Relaxed structures: Fm-3m Cu(111) on I-42d AgInTe2(001)

15 cells of Cu(111) on 2 of AgInTe2(001), with [31-4] along [110]; the film is strained by +3.0% and −0.9% in the plane and −0.5% along its normal. The learned potential PET-MAD placed the film on the substrate, for up to three pairs of terminations. DFT then relaxed up to 6 Å on each side of the interface, with the rest of the substrate held and the rest of the film rigid, and the same atoms of each slab alone.

The interface (Ag14Cu90In14Te28), relaxed in r2SCAN+rVV10:
146
Lattice="6.4964 6.4964 0 -6.4964 6.4964 0 0 0 48" pbc="T T F"
Te -1.902 5.431 7.324
Te 4.595 5.431 7.324
Ag -2.347 3.596 9.187
Ag -2.347 10.092 9.187
In -0.509 6.089 9.485
In 5.988 6.089 9.485
Te 1.646 4.731 10.628
Te 1.646 11.228 10.628
Te -1.735 8.142 10.947
Te 4.761 8.142 10.947
In 0.046 3.262 12.417
Ag -3.434 6.338 12.386
Ag 3.062 6.338 12.386
In 0.046 9.759 12.417
Te -1.624 4.9 13.981
Te 4.872 4.9 13.981
Te -4.872 8.093 13.981
Te 1.624 8.093 13.981
Ag 0 0 15.567
In -3.248 3.248 15.567
In 3.248 3.248 15.567
Ag 0 6.496 15.567
Te -1.596 1.624 17.154
Te 1.596 4.872 17.154
Te -1.596 8.12 17.154
Te 1.596 11.369 17.154
Ag 0 3.248 18.74
In -3.248 6.496 18.74
In 3.248 6.496 18.74
Ag 0 9.745 18.74
Te 1.624 1.652 20.326
Te -1.624 4.845 20.326
Te 1.624 8.148 20.326
Te -1.624 11.341 20.326
In 0 0 21.913
Ag -3.248 3.248 21.913
Ag 3.248 3.248 21.913
In 0 6.496 21.913
Te -4.845 4.872 23.499
Te 1.652 4.872 23.499
Te -1.652 8.12 23.499
Te 4.845 8.12 23.499
In -0.025 3.326 25.077
Ag -3.284 6.525 25.074
Ag 3.148 6.581 25.08
In 0.035 9.768 25.092
Te 1.417 1.488 26.617
Te 4.692 4.767 26.578
Te -1.754 4.83 26.699
Te 1.503 8.048 26.752
In -2.81 9.073 28.183
Ag 5.771 6.804 28.256
Ag -0.685 7.084 28.319
In 3.878 8.986 28.264
Te 1.431 4.675 28.606
Te -4.838 5.091 28.641
Cu -1.07 1.587 30.523
Cu 2.921 3.711 30.535
Cu 4.193 5.904 30.49
Cu -4.918 8.04 30.519
Cu -2.225 8.047 30.499
Cu -0.988 10.219 30.538
Cu -2.329 3.749 30.634
Cu 0.237 3.687 30.598
Cu -0.973 5.873 30.622
Cu -3.51 5.95 30.602
Cu 0.307 8.055 30.593
Cu 2.918 8.064 30.613
Cu 0.232 12.413 30.608
Cu 1.62 5.986 30.681
Cu 1.593 10.147 30.662
Cu 0.295 2.226 32.569
Cu -0.995 4.407 32.626
Cu 1.608 4.401 32.615
Cu 4.198 4.407 32.555
Cu -4.893 6.583 32.6
Cu -2.278 6.591 32.607
Cu 2.93 6.578 32.628
Cu 5.472 6.584 32.582
Cu -3.593 8.724 32.55
Cu 1.612 8.727 32.627
Cu -0.998 8.759 32.596
Cu 4.206 8.761 32.641
Cu 0.295 10.912 32.625
Cu -3.604 4.431 32.652
Cu 0.305 6.588 32.654
Cu 0.296 0.763 34.628
Cu 1.603 2.921 34.622
Cu -4.902 5.106 34.646
Cu 0.306 5.097 34.642
Cu 2.915 5.089 34.631
Cu -3.594 7.265 34.636
Cu -0.998 7.277 34.648
Cu 4.206 7.271 34.647
Cu -2.303 9.425 34.624
Cu 0.301 9.426 34.644
Cu -1.012 11.596 34.632
Cu -0.983 2.926 34.65
Cu -2.286 5.105 34.653
Cu 1.613 7.259 34.662
Cu 2.902 9.433 34.656
Cu -0.993 1.444 36.681
Cu -2.292 3.609 36.681
Cu 0.306 3.609 36.681
Cu 2.905 3.609 36.681
Cu -3.592 5.775 36.681
Cu -0.993 5.775 36.681
Cu 1.605 5.775 36.681
Cu 4.204 5.775 36.681
Cu -4.891 7.94 36.681
Cu -2.292 7.94 36.681
Cu 0.306 7.94 36.681
Cu 2.905 7.94 36.681
Cu -0.993 10.106 36.681
Cu 1.605 10.106 36.681
Cu 0.306 12.271 36.681
Cu 0.302 2.132 38.7
Cu -3.595 4.297 38.7
Cu -0.997 4.297 38.7
Cu 1.602 4.297 38.7
Cu 4.2 4.297 38.7
Cu -4.895 6.463 38.7
Cu -2.296 6.463 38.7
Cu 0.302 6.463 38.7
Cu 2.901 6.463 38.7
Cu 5.499 6.463 38.7
Cu -3.595 8.628 38.7
Cu -0.997 8.628 38.7
Cu 1.602 8.628 38.7
Cu 4.2 8.628 38.7
Cu 0.302 10.793 38.7
Cu 0.304 0.657 40.71
Cu -0.995 2.823 40.71
Cu 1.603 2.823 40.71
Cu -4.893 4.988 40.71
Cu -2.294 4.988 40.71
Cu 0.304 4.988 40.71
Cu 2.903 4.988 40.71
Cu -3.594 7.154 40.71
Cu -0.995 7.154 40.71
Cu 1.603 7.154 40.71
Cu 4.202 7.154 40.71
Cu -2.295 9.319 40.71
Cu 0.304 9.319 40.71
Cu 2.903 9.319 40.71
Cu -0.995 11.485 40.71

The strained slab of Fm-3m Cu(111) alone (Cu90), relaxed in r2SCAN+rVV10:
90
Lattice="6.4964 6.4964 0 -6.4964 6.4964 0 0 0 24" pbc="T T F"
Cu -1.001 1.552 6.931
Cu -2.299 3.718 6.932
Cu 0.3 3.717 6.931
Cu 2.898 3.716 6.931
Cu -3.598 5.884 6.932
Cu -0.999 5.883 6.932
Cu 1.6 5.882 6.932
Cu 4.197 5.882 6.931
Cu -4.898 8.048 6.931
Cu -2.297 8.048 6.931
Cu 0.3 8.048 6.932
Cu 2.899 8.048 6.932
Cu -0.999 10.214 6.932
Cu 1.599 10.215 6.932
Cu 0.299 12.38 6.932
Cu 0.299 2.233 8.946
Cu -3.598 4.401 8.948
Cu -0.998 4.4 8.947
Cu 1.599 4.399 8.947
Cu 4.196 4.399 8.946
Cu -4.898 6.565 8.947
Cu -2.297 6.565 8.947
Cu 0.3 6.566 8.948
Cu 2.899 6.566 8.948
Cu 5.495 6.565 8.947
Cu -3.599 8.729 8.946
Cu -0.999 8.732 8.947
Cu 1.599 8.732 8.947
Cu 4.197 8.733 8.948
Cu 0.299 10.897 8.948
Cu 0.299 0.752 10.973
Cu -0.998 2.918 10.973
Cu 1.599 2.918 10.973
Cu -4.898 5.083 10.974
Cu -2.298 5.083 10.973
Cu 0.3 5.084 10.973
Cu 2.898 5.084 10.973
Cu -3.598 7.248 10.973
Cu -1 7.25 10.974
Cu 1.599 7.25 10.973
Cu 4.197 7.25 10.974
Cu -2.3 9.414 10.973
Cu 0.299 9.415 10.973
Cu 2.898 9.415 10.974
Cu -1.001 11.58 10.973
Cu -1 1.43 13.013
Cu -2.299 3.595 13.013
Cu 0.3 3.595 13.013
Cu 2.898 3.595 13.013
Cu -3.598 5.761 13.013
Cu -1 5.761 13.013
Cu 1.599 5.761 13.013
Cu 4.197 5.761 13.013
Cu -4.897 7.926 13.013
Cu -2.299 7.926 13.013
Cu 0.3 7.926 13.013
Cu 2.898 7.926 13.013
Cu -1 10.092 13.013
Cu 1.599 10.092 13.013
Cu 0.3 12.257 13.013
Cu 0.296 2.118 15.032
Cu -3.602 4.283 15.032
Cu -1.004 4.283 15.032
Cu 1.595 4.283 15.032
Cu 4.194 4.283 15.032
Cu -4.901 6.449 15.032
Cu -2.303 6.449 15.032
Cu 0.296 6.449 15.032
Cu 2.894 6.449 15.032
Cu 5.493 6.449 15.032
Cu -3.602 8.614 15.032
Cu -1.004 8.614 15.032
Cu 1.595 8.614 15.032
Cu 4.194 8.614 15.032
Cu 0.296 10.78 15.032
Cu 0.298 0.643 17.042
Cu -1.002 2.809 17.042
Cu 1.597 2.809 17.042
Cu -4.9 4.974 17.042
Cu -2.301 4.974 17.042
Cu 0.298 4.974 17.042
Cu 2.896 4.974 17.042
Cu -3.6 7.14 17.042
Cu -1.002 7.14 17.042
Cu 1.597 7.14 17.042
Cu 4.195 7.14 17.042
Cu -2.301 9.305 17.042
Cu 0.298 9.305 17.042
Cu 2.896 9.305 17.042
Cu -1.002 11.471 17.042
